Relaxed structures from a DFT study of H on O's site in a stack of orthorhombic Hf0.5Zr0.5O2 between TiN(111) electrodes with 5.6 more O per nm²

They can include metastable forms and reference structures, such as a clean host or a free molecule. Learned potentials proposed many of the starting structures, and made any amorphous part.

A periodic cell (HHf36N60O161Ti80Zr36), relaxed in r2SCAN:
374
Lattice="15.1531 0 0 0 10.5307 0 -0.4786 1.3889 25.1728" pbc="T T T"
Ti 1.737 2.512 0.027
Ti 7.711 2.533 0.01
Ti 4.686 2.58 0.018
Ti 9.2 5.104 0.03
Ti 12.307 5.261 0.014
Ti 1.716 7.793 0.042
Ti 7.744 7.813 0.004
Ti 10.746 7.828 0.022
Ti 4.668 7.856 0.015
Ti 3.185 10.382 0.048
Ti 9.207 10.358 0.034
Ti 3.219 5.14 0.072
N 12.265 3.469 0.998
N 1.683 0.786 1.131
N 4.699 0.8 1.121
N 7.713 0.791 1.125
N 10.736 0.787 1.093
N 13.791 0.853 1.051
N 6.208 3.449 1.113
N 0.2 3.452 1.075
N 1.664 6.046 1.118
N 10.762 6.032 1.071
N 4.705 6.086 1.143
N 7.715 6.059 1.12
N 13.797 6.101 1.119
N 0.152 8.719 1.071
N 6.214 8.711 1.109
N 12.286 8.733 1.081
N 3.205 3.416 1.168
N 9.203 3.39 1.159
N 3.19 8.681 1.173
N 9.233 8.655 1.154
Ti 12.294 1.708 2.249
Ti 13.804 4.33 2.24
Ti 0.14 1.677 2.279
Ti 3.178 1.681 2.309
Ti 6.21 1.691 2.306
Ti 9.242 1.667 2.294
Ti 1.681 4.311 2.299
Ti 4.713 4.307 2.333
Ti 7.707 4.297 2.321
Ti 10.744 4.292 2.267
Ti 9.244 6.94 2.297
Ti 0.137 6.954 2.293
Ti 3.202 6.961 2.325
Ti 6.213 6.955 2.311
Ti 12.292 6.968 2.299
Ti 1.685 9.585 2.307
Ti 4.702 9.565 2.329
Ti 7.719 9.561 2.32
Ti 10.744 9.576 2.285
Ti 13.79 9.617 2.259
N 1.667 2.562 3.542
N 10.763 2.558 3.523
N 13.793 2.576 3.505
N 0.15 5.202 3.525
N 9.236 5.176 3.546
N 12.278 5.202 3.51
N 1.661 7.836 3.545
N 10.765 7.822 3.538
N 13.793 7.842 3.519
N 0.155 10.471 3.53
N 12.28 10.478 3.507
N 4.703 2.549 3.569
N 7.726 2.54 3.57
N 3.19 5.2 3.557
N 6.212 5.183 3.568
N 4.708 7.832 3.581
N 7.725 7.812 3.573
N 6.212 10.443 3.564
N 9.234 10.441 3.552
N 3.192 10.465 3.567
Ti 12.287 3.458 4.749
Ti 1.667 0.828 4.8
Ti 4.712 0.798 4.813
Ti 7.724 0.775 4.798
Ti 10.761 0.804 4.776
Ti 13.797 0.81 4.767
Ti 3.188 3.444 4.809
Ti 6.218 3.414 4.825
Ti 9.251 3.44 4.793
Ti 0.145 3.452 4.761
Ti 1.66 6.09 4.791
Ti 4.712 6.083 4.795
Ti 7.715 6.05 4.82
Ti 10.744 6.063 4.778
Ti 13.801 6.068 4.781
Ti 0.124 8.711 4.757
Ti 3.183 8.722 4.825
Ti 9.255 8.686 4.786
Ti 12.296 8.726 4.763
Ti 6.221 8.686 4.856
N 12.283 1.714 5.938
N 1.662 4.341 5.945
N 10.76 4.342 5.929
N 10.759 9.613 5.934
N 6.22 1.646 5.997
N 0.155 1.688 5.975
N 3.191 1.708 5.996
N 9.262 1.659 5.974
N 4.691 4.325 5.976
N 7.74 4.268 6.029
N 13.779 4.33 5.96
N 6.201 6.901 6.05
N 9.259 6.929 5.978
N 0.155 6.954 5.97
N 3.18 6.986 5.974
N 12.283 6.977 5.952
N 7.735 9.54 6.037
N 1.679 9.622 5.97
N 4.691 9.578 6.02
N 13.786 9.605 5.957
Ti 10.788 2.619 7.027
Ti 13.792 2.592 7.046
Ti 3.167 5.233 7.042
Ti 12.222 5.214 7.027
Ti 10.782 7.888 7.034
Ti 13.805 7.869 7.048
Ti 12.237 10.489 7.026
Ti 7.746 2.469 7.1
Ti 1.687 2.61 7.053
Ti 4.72 2.569 7.113
Ti 6.199 5.096 7.113
Ti 0.158 5.188 7.061
Ti 9.272 5.194 7.084
Ti 7.752 7.748 7.111
Ti 4.663 7.843 7.116
Ti 1.677 7.877 7.061
Ti 6.188 10.442 7.137
Ti 0.165 10.452 7.064
Ti 9.249 10.45 7.091
Ti 3.218 10.511 7.165
H 4.697 0.906 8.187
O 1.578 0.901 8.32
O 10.767 0.878 8.253
O 3.147 3.538 8.273
O 12.307 3.502 8.314
O 1.621 6.129 8.327
O 10.758 6.159 8.272
O 3.107 8.717 8.31
O 12.316 8.78 8.291
O 7.608 0.636 8.52
O 13.951 0.801 8.515
O 6.37 3.324 8.49
O 9.372 3.277 8.509
O -0.032 3.435 8.526
O 4.567 5.915 8.517
O 7.566 5.889 8.505
O 13.972 6.063 8.524
O 9.369 8.531 8.516
O -0.028 8.701 8.545
O 6.399 8.483 8.551
Hf 5.832 1.535 9.761
Hf 0.45 1.763 9.795
Hf 13.45 4.414 9.782
Hf 0.457 7.016 9.796
Hf 13.449 9.667 9.776
Hf 8.019 4.165 9.857
Hf 5.863 6.798 9.895
Hf 7.996 9.451 9.862
Hf 10.602 1.935 9.996
Hf 3.288 4.563 10.026
Hf 10.561 7.183 10.026
Hf 3.29 9.78 10.066
O 1.831 3.147 10.644
O 12.066 5.778 10.609
O 12.077 11.066 10.616
O 9.242 5.724 10.719
O 1.807 8.385 10.685
O 9.314 11.043 10.737
O 4.588 3.124 10.765
O 12.004 3.244 10.844
O 4.621 8.359 10.805
O 11.998 8.51 10.81
O 7.201 2.547 10.867
O 6.654 5.177 10.904
O 1.884 5.857 10.871
O 1.879 11.126 10.866
O 7.208 7.819 10.958
O 6.732 10.492 10.977
O 14.494 3.177 11.135
O 14.479 8.43 11.146
O 14.551 11.06 11.14
O 4.437 0.635 11.182
O 9.46 3.278 11.248
O 14.55 5.806 11.159
O 9.42 8.616 11.193
O 4.419 5.906 11.254
Zr 13.025 1.893 12.14
Zr 3.074 2.077 12.063
Zr 10.839 4.674 12.082
Zr 3.071 7.346 12.11
Zr 10.84 9.996 12.052
Zr 0.883 4.522 12.178
Zr 13.023 7.185 12.155
Zr 0.88 9.791 12.174
O 10.651 6.793 12.268
Zr 8.384 1.652 12.363
Zr 5.45 4.304 12.406
Zr 8.445 6.995 12.419
Zr 5.469 9.599 12.422
O 1.644 3.032 13.431
O 6.851 3.092 13.427
O 11.806 3.179 13.397
O 12.391 5.614 13.367
O 7.072 5.741 13.416
O 2.112 5.823 13.438
O 6.884 8.372 13.447
O 11.892 8.518 13.412
O 12.281 10.963 13.413
O 2.096 11.081 13.44
O 1.636 8.313 13.456
O 7.021 10.999 13.476
O 4.3 2.637 13.683
O 4.314 7.907 13.713
O 9.6 10.506 13.661
O 9.653 5.179 13.766
O 14.184 2.42 13.879
O -0.201 5.038 13.938
O 14.188 7.678 13.88
O -0.252 10.334 13.889
O 9.183 2.539 14.043
O 4.701 5.215 14.085
O 9.193 7.841 14.13
O 4.671 10.496 14.085
Hf 10.879 1.583 14.595
Hf 3.015 4.214 14.648
Hf 10.924 6.849 14.562
Hf 0.709 1.542 14.7
Hf 5.804 1.611 14.732
Hf 8.085 4.214 14.701
Hf 13.24 4.16 14.661
Hf 0.711 6.808 14.704
Hf 5.84 6.867 14.72
Hf 3.008 9.481 14.662
Hf 8.088 9.516 14.732
Hf 13.233 9.472 14.686
O 12.185 5.586 15.845
O 11.841 2.939 15.894
O 11.835 8.212 15.895
O 12.177 10.845 15.918
O 1.736 2.934 15.955
O 6.774 2.98 15.989
O 2.09 5.568 15.969
O 7.127 5.604 15.964
O 1.741 8.196 15.973
O 6.786 8.246 15.997
O 2.072 10.833 15.978
O 7.112 10.881 15.992
O 9.827 6.336 16.338
O 9.798 1.05 16.355
O 4.111 3.685 16.394
O 9.138 3.713 16.448
O 14.235 8.94 16.438
O 4.109 8.959 16.407
O -0.31 1.02 16.451
O 4.763 1.103 16.506
O 14.213 3.67 16.454
O -0.293 6.295 16.455
O 4.779 6.374 16.487
O 9.131 9.011 16.49
Zr 10.819 4.579 17.148
Zr 8.181 1.936 17.238
Zr 13.184 1.915 17.207
Zr 8.216 7.191 17.24
Zr 13.197 7.199 17.179
Zr 10.808 9.838 17.215
Zr 3.101 1.943 17.279
Zr 0.717 4.553 17.256
Zr 5.737 4.578 17.261
Zr 3.115 7.204 17.27
Zr 0.715 9.823 17.29
Zr 5.739 9.834 17.267
O 12.184 5.843 18.408
O 11.816 3.21 18.454
O 7.125 5.894 18.523
O 11.842 8.475 18.461
O 7.132 11.147 18.535
O 12.176 11.117 18.521
O 1.747 3.252 18.57
O 6.799 3.263 18.569
O 2.074 5.875 18.56
O 1.764 8.516 18.584
O 6.786 8.522 18.585
O 2.063 11.154 18.578
O 14.241 2.524 18.933
O 9.769 5.193 18.86
O 14.241 7.832 18.928
O 9.187 2.542 18.969
O 4.14 2.583 19.015
O -0.323 5.185 18.973
O 4.706 5.198 18.988
O 4.153 7.845 19.007
O 9.201 7.822 18.961
O -0.316 10.44 19.027
O 9.784 10.445 18.957
O 4.713 10.466 18.998
Hf 13.15 4.261 19.689
Hf 10.886 6.895 19.711
Hf 0.692 1.663 19.814
Hf 5.806 1.663 19.77
Hf 10.834 1.655 19.762
Hf 3.079 4.289 19.836
Hf 8.197 4.297 19.782
Hf 0.688 6.917 19.768
Hf 5.81 6.925 19.776
Hf 3.118 9.541 19.84
Hf 8.163 9.536 19.798
Hf 13.158 9.515 19.756
O 12.16 5.593 20.92
O 11.832 2.97 21.03
O 11.809 8.245 21.022
O 7.094 5.574 21.073
O 7.1 10.849 21.079
O 12.19 10.921 21.13
O 1.694 2.973 21.164
O 6.757 2.979 21.175
O 2.059 5.619 21.158
O 1.674 8.246 21.182
O 6.793 8.21 21.203
O 2.112 10.868 21.167
O 14.2 3.637 21.342
O 9.698 6.242 21.276
O 9.22 3.615 21.428
O -0.358 6.341 21.407
O 4.714 6.285 21.411
O 14.153 8.965 21.424
O 9.722 11.514 21.393
O 4.74 11.56 21.425
O 4.114 3.643 21.541
O 4.124 8.876 21.549
O 9.207 8.879 21.467
O -0.316 11.546 21.518
Zr 8.189 1.925 22.235
Zr 10.811 9.807 22.222
Zr 3.14 1.923 22.265
Zr 13.263 2.057 22.331
Zr 10.835 4.673 22.281
Zr 3.118 7.103 22.316
Zr 8.218 7.088 22.283
Zr 0.595 9.799 22.265
Zr 0.454 4.694 22.363
Zr 5.684 4.681 22.386
Zr 5.681 9.919 22.39
Zr 13.259 7.248 22.511
O 11.705 6.248 23.31
O 14.065 5.479 23.616
O 11.841 3.193 23.726
O 7.012 5.831 23.748
O 11.846 8.77 23.72
O -0.286 3.019 23.819
O 9.545 5.313 23.776
O -0.253 8.399 23.813
O 7.176 11.013 23.775
O 5.723 3.195 23.902
O 1.461 5.71 23.898
O 4.221 5.711 23.86
O 5.719 8.479 23.928
O 1.229 10.913 23.923
O 4.223 10.959 23.863
O 13.321 11.158 23.881
O 8.657 2.853 23.988
O 2.734 2.975 23.978
O 8.721 8.193 23.974
O 2.719 8.279 23.971
O 10.227 10.897 23.954
Ti 13.393 4 25.081
Ti -0.348 6.631 25.104
Ti 13.312 9.218 25.101
Ti -0.29 11.893 25.142
Ti 11.781 11.874 25.148
Ti 10.185 3.919 25.161
Ti 5.694 6.597 25.17
Ti 5.724 11.86 25.157

A periodic cell (HHf36N60O161Ti80Zr36), relaxed in r2SCAN:
374
Lattice="15.1531 0 0 0 10.5307 0 -0.4786 1.3889 25.1728" pbc="T T T"
Ti 1.744 2.513 0.027
Ti 7.719 2.533 0.008
Ti 4.694 2.58 0.018
Ti 9.21 5.105 0.028
Ti 12.316 5.259 0.016
Ti 1.724 7.796 0.042
Ti 7.75 7.812 0.002
Ti 10.757 7.828 0.02
Ti 4.677 7.857 0.015
Ti 3.193 10.384 0.049
Ti 9.216 10.36 0.033
Ti 3.224 5.142 0.072
N 12.274 3.47 1
N 1.692 0.787 1.133
N 4.707 0.801 1.121
N 7.721 0.791 1.125
N 10.744 0.786 1.094
N 13.8 0.854 1.053
N 6.217 3.449 1.111
N 0.208 3.455 1.075
N 1.673 6.048 1.119
N 10.771 6.032 1.071
N 4.712 6.088 1.141
N 7.724 6.059 1.118
N 13.807 6.101 1.119
N 0.161 8.722 1.071
N 6.222 8.712 1.108
N 12.295 8.735 1.082
N 3.212 3.417 1.168
N 9.213 3.39 1.158
N 3.198 8.683 1.173
N 9.242 8.655 1.151
Ti 12.303 1.709 2.249
Ti 13.812 4.33 2.244
Ti 0.152 1.678 2.281
Ti 3.187 1.683 2.311
Ti 6.218 1.69 2.306
Ti 9.25 1.668 2.292
Ti 1.689 4.313 2.3
Ti 4.722 4.308 2.328
Ti 7.715 4.298 2.318
Ti 10.753 4.293 2.268
Ti 9.254 6.941 2.294
Ti 0.146 6.956 2.293
Ti 3.21 6.965 2.328
Ti 6.22 6.955 2.31
Ti 12.301 6.968 2.296
Ti 1.694 9.588 2.31
Ti 4.711 9.567 2.33
Ti 7.729 9.561 2.318
Ti 10.754 9.577 2.285
Ti 13.799 9.619 2.263
N 1.675 2.562 3.544
N 10.771 2.558 3.523
N 13.804 2.577 3.505
N 0.159 5.204 3.526
N 9.245 5.176 3.545
N 12.288 5.203 3.512
N 1.671 7.841 3.548
N 10.775 7.823 3.536
N 13.803 7.843 3.518
N 0.166 10.473 3.535
N 12.29 10.479 3.508
N 4.711 2.55 3.566
N 7.736 2.541 3.567
N 3.198 5.203 3.555
N 6.221 5.185 3.564
N 4.716 7.834 3.581
N 7.735 7.812 3.568
N 6.22 10.444 3.565
N 9.244 10.44 3.552
N 3.203 10.467 3.57
Ti 1.677 0.825 4.806
Ti 4.721 0.798 4.827
Ti 7.736 0.78 4.792
Ti 10.771 0.805 4.774
Ti 13.807 0.816 4.769
Ti 3.194 3.45 4.803
Ti 6.227 3.42 4.816
Ti 9.26 3.437 4.794
Ti 0.155 3.453 4.763
Ti 12.297 3.454 4.752
Ti 1.667 6.097 4.793
Ti 4.721 6.077 4.794
Ti 7.729 6.053 4.814
Ti 10.753 6.064 4.775
Ti 13.81 6.073 4.782
Ti 0.134 8.709 4.76
Ti 3.193 8.729 4.831
Ti 9.259 8.683 4.788
Ti 12.307 8.724 4.762
Ti 6.232 8.689 4.85
N 12.291 1.716 5.935
N 1.669 4.343 5.947
N 10.764 4.343 5.934
N 10.768 9.614 5.938
N 6.23 1.645 5.996
N 0.166 1.691 5.979
N 3.206 1.709 6.009
N 9.271 1.66 5.972
N 4.699 4.325 5.97
N 7.75 4.264 6.028
N 13.79 4.33 5.962
N 6.21 6.902 6.042
N 9.274 6.928 5.967
N 0.16 6.955 5.968
N 3.185 6.988 5.975
N 12.292 6.98 5.951
N 7.741 9.538 6.035
N 1.711 9.637 5.991
N 4.706 9.577 6.016
N 13.797 9.606 5.958
Ti 10.797 2.612 7.026
Ti 13.796 2.588 7.049
Ti 3.183 5.23 7.037
Ti 12.23 5.217 7.024
Ti 10.788 7.884 7.032
Ti 12.249 10.497 7.025
Ti 7.747 2.455 7.103
Ti 1.702 2.606 7.056
Ti 4.733 2.587 7.103
Ti 6.209 5.096 7.109
Ti 0.167 5.195 7.063
Ti 9.271 5.207 7.083
Ti 7.767 7.724 7.112
Ti 4.67 7.844 7.112
Ti 1.672 7.876 7.061
Ti 13.816 7.868 7.05
Ti 6.201 10.428 7.144
Ti 0.179 10.451 7.068
Ti 9.248 10.456 7.088
Ti 3.289 10.534 7.222
O 1.575 0.909 8.325
O 10.771 0.876 8.254
O 3.152 3.547 8.27
O 12.312 3.505 8.309
O 1.628 6.134 8.333
O 10.763 6.158 8.271
O 3.125 8.719 8.309
O 12.325 8.783 8.284
O 7.62 0.63 8.51
O 13.952 0.802 8.515
O 6.363 3.328 8.475
O 9.372 3.27 8.509
O -0.035 3.437 8.527
O 4.576 5.917 8.505
O 7.579 5.889 8.494
O 13.975 6.066 8.526
O 6.399 8.478 8.535
O 9.374 8.522 8.516
O -0.023 8.703 8.545
H 4.708 10.581 8.699
Hf 5.776 1.515 9.744
Hf 0.44 1.765 9.797
Hf 13.442 4.415 9.783
Hf 0.453 7.02 9.8
Hf 13.44 9.669 9.778
Hf 8 4.148 9.85
Hf 5.852 6.801 9.896
Hf 7.994 9.45 9.858
Hf 10.587 1.932 9.995
Hf 3.274 4.567 10.024
Hf 10.549 7.179 10.025
Hf 3.283 9.787 10.076
O 1.818 3.154 10.642
O 12.059 5.776 10.609
O 12.066 11.063 10.615
O 9.234 5.715 10.718
O 1.799 8.39 10.692
O 9.298 11.041 10.739
O 7.178 2.527 10.846
O 4.572 3.126 10.762
O 11.989 3.243 10.838
O 4.619 8.354 10.816
O 11.988 8.508 10.805
O 6.639 5.169 10.89
O 1.873 5.863 10.877
O 7.217 7.803 10.942
O 6.693 10.463 10.944
O 1.863 11.129 10.875
O 14.481 3.18 11.136
O 14.469 8.432 11.144
O 14.537 11.063 11.143
O 4.421 0.642 11.227
O 9.44 3.274 11.248
O 14.542 5.81 11.161
O 4.407 5.907 11.249
O 9.414 8.617 11.195
Zr 13.011 1.894 12.138
Zr 3.057 2.082 12.064
Zr 10.826 4.673 12.078
Zr 3.063 7.351 12.112
Zr 10.829 9.996 12.052
Zr 0.872 4.527 12.181
Zr 13.012 7.185 12.153
Zr 0.866 9.794 12.18
O 10.643 6.792 12.265
Zr 8.366 1.659 12.356
Zr 5.436 4.302 12.399
Zr 8.44 6.992 12.415
Zr 5.454 9.603 12.426
O 1.63 3.036 13.434
O 6.841 3.09 13.416
O 11.794 3.18 13.395
O 12.38 5.614 13.367
O 7.062 5.739 13.407
O 2.101 5.827 13.441
O 6.877 8.369 13.436
O 11.882 8.519 13.411
O 12.27 10.964 13.414
O 2.085 11.083 13.445
O 1.628 8.316 13.459
O 7.005 10.997 13.458
O 4.288 2.639 13.685
O 4.304 7.911 13.717
O 9.589 10.51 13.66
O 9.644 5.181 13.766
O 14.172 2.422 13.879
O -0.212 5.042 13.94
O 14.178 7.68 13.879
O -0.263 10.337 13.894
O 9.17 2.54 14.04
O 4.693 5.217 14.081
O 9.185 7.841 14.129
O 4.662 10.495 14.099
Hf 10.868 1.586 14.594
Hf 3.006 4.218 14.647
Hf 10.915 6.849 14.562
Hf 0.698 1.546 14.702
Hf 5.794 1.613 14.726
Hf 8.074 4.215 14.694
Hf 13.23 4.161 14.661
Hf 0.701 6.811 14.705
Hf 5.832 6.867 14.713
Hf 2.997 9.484 14.667
Hf 8.078 9.516 14.724
Hf 13.222 9.474 14.686
O 12.176 5.588 15.845
O 11.831 2.942 15.893
O 11.826 8.214 15.894
O 12.167 10.847 15.919
O 1.727 2.936 15.957
O 6.763 2.985 15.982
O 2.081 5.571 15.97
O 7.12 5.61 15.957
O 1.731 8.198 15.976
O 6.774 8.252 15.989
O 2.063 10.837 15.982
O 7.106 10.888 15.981
O 9.82 6.34 16.339
O 9.791 1.055 16.358
O 4.101 3.69 16.395
O 9.128 3.718 16.444
O 14.226 8.943 16.438
O 4.096 8.964 16.416
O 14.834 1.023 16.454
O 4.759 1.11 16.508
O 14.204 3.672 16.454
O -0.302 6.297 16.457
O 4.771 6.378 16.484
O 9.12 9.017 16.486
Zr 10.809 4.581 17.148
Zr 8.171 1.941 17.232
Zr 13.175 1.918 17.207
Zr 8.205 7.196 17.235
Zr 13.188 7.202 17.179
Zr 10.798 9.84 17.215
Zr 3.093 1.947 17.279
Zr 0.709 4.556 17.256
Zr 5.73 4.582 17.256
Zr 3.108 7.206 17.27
Zr 0.706 9.825 17.292
Zr 5.732 9.839 17.26
O 12.176 5.846 18.408
O 11.809 3.213 18.454
O 7.118 5.895 18.517
O 11.834 8.478 18.46
O 7.126 11.148 18.528
O 12.168 11.12 18.522
O 1.74 3.255 18.571
O 6.791 3.264 18.562
O 2.067 5.877 18.561
O 1.756 8.519 18.585
O 6.777 8.524 18.578
O 2.057 11.156 18.579
O 14.234 2.527 18.934
O 9.764 5.194 18.863
O 14.234 7.835 18.928
O 9.179 2.543 18.966
O 4.132 2.584 19.017
O -0.33 5.188 18.974
O 4.7 5.201 18.985
O 4.144 7.845 19.01
O 9.193 7.824 18.958
O -0.322 10.444 19.029
O 9.778 10.447 18.959
O 4.708 10.467 18.997
Hf 13.143 4.264 19.689
Hf 10.878 6.899 19.711
Hf 0.687 1.667 19.813
Hf 5.8 1.665 19.766
Hf 10.826 1.659 19.762
Hf 3.074 4.293 19.836
Hf 8.188 4.298 19.779
Hf 0.682 6.92 19.768
Hf 5.804 6.927 19.772
Hf 3.113 9.544 19.839
Hf 8.154 9.538 19.793
Hf 13.151 9.518 19.756
O 12.155 5.598 20.921
O 11.826 2.973 21.03
O 11.803 8.248 21.021
O 7.09 5.579 21.068
O 7.094 10.854 21.075
O 12.186 10.925 21.131
O 1.689 2.977 21.164
O 6.753 2.983 21.168
O 2.055 5.622 21.158
O 1.67 8.25 21.184
O 6.788 8.215 21.195
O 2.109 10.872 21.166
O 14.193 3.64 21.345
O 9.695 6.25 21.281
O 9.214 3.622 21.425
O -0.362 6.344 21.408
O 4.71 6.289 21.41
O 14.149 8.969 21.424
O 9.718 11.521 21.396
O 4.736 11.565 21.424
O 4.11 3.648 21.542
O 4.121 8.881 21.549
O 9.2 8.886 21.463
O -0.319 11.55 21.519
Zr 8.183 1.931 22.233
Zr 10.806 9.81 22.22
Zr 3.135 1.927 22.264
Zr 13.258 2.058 22.329
Zr 10.831 4.676 22.281
Zr 3.114 7.107 22.314
Zr 8.21 7.097 22.278
Zr 0.592 9.803 22.265
Zr 0.451 4.697 22.365
Zr 5.682 4.685 22.384
Zr 5.677 9.925 22.389
Zr 13.255 7.252 22.51
O 11.703 6.253 23.311
O 14.064 5.484 23.619
O 11.847 3.195 23.726
O 7.017 5.836 23.741
O 11.854 8.778 23.713
O -0.277 3.025 23.821
O 9.55 5.306 23.782
O -0.246 8.402 23.813
O 7.181 11.016 23.772
O 5.732 3.197 23.899
O 1.465 5.713 23.898
O 4.227 5.712 23.861
O 5.726 8.481 23.924
O 1.236 10.917 23.922
O 4.23 10.959 23.863
O 13.33 11.162 23.883
O 8.665 2.851 23.986
O 2.741 2.976 23.979
O 8.73 8.193 23.971
O 2.726 8.28 23.972
O 10.237 10.899 23.955
Ti 13.401 4.001 25.082
Ti -0.339 6.635 25.104
Ti 13.318 9.219 25.1
Ti -0.281 11.897 25.142
Ti 11.789 11.874 25.149
Ti 10.197 3.917 25.163
Ti 5.702 6.6 25.167
Ti 5.732 11.862 25.156
